Relaxed crystal structures

AuBrF (Ibam), relaxed in r2SCAN+rVV10:
{"group": "Ibam", "cell": {"a": 10.206, "b": 6.358, "c": 7.924}, "sites": [["Au", "8f", 0.1234, 0, 0.25], ["F", "8f", 0.3242, 0, 0.25], ["Br", "8j", 0.1197, 0.2268, 0]]}

AuClF (Ibam), relaxed in r2SCAN+rVV10:
{"group": "Ibam", "cell": {"a": 10.449, "b": 5.869, "c": 7.783}, "sites": [["Au", "8f", 0.1208, 0, 0.25], ["F", "8f", 0.3161, 0, 0.25], ["Cl", "8j", 0.1189, 0.2124, 0]]}

AuBrF (Ibam), relaxed in r2SCAN:
{"group": "Ibam", "cell": {"a": 10.623, "b": 6.571, "c": 7.834}, "sites": [["Au", "8f", 0.1192, 0, 0.25], ["F", "8f", 0.3117, 0, 0.25], ["Br", "8j", 0.1182, 0.2246, 0]]}

AuICl (Ibam), relaxed in r2SCAN+rVV10:
{"group": "Ibam", "cell": {"a": 10.532, "b": 8.829, "c": 7.745}, "sites": [["Au", "8f", 0.1221, 0, 0.25], ["Cl", "8f", 0.3483, 0, 0.25], ["I", "8j", 0.1087, 0.2046, 0]]}
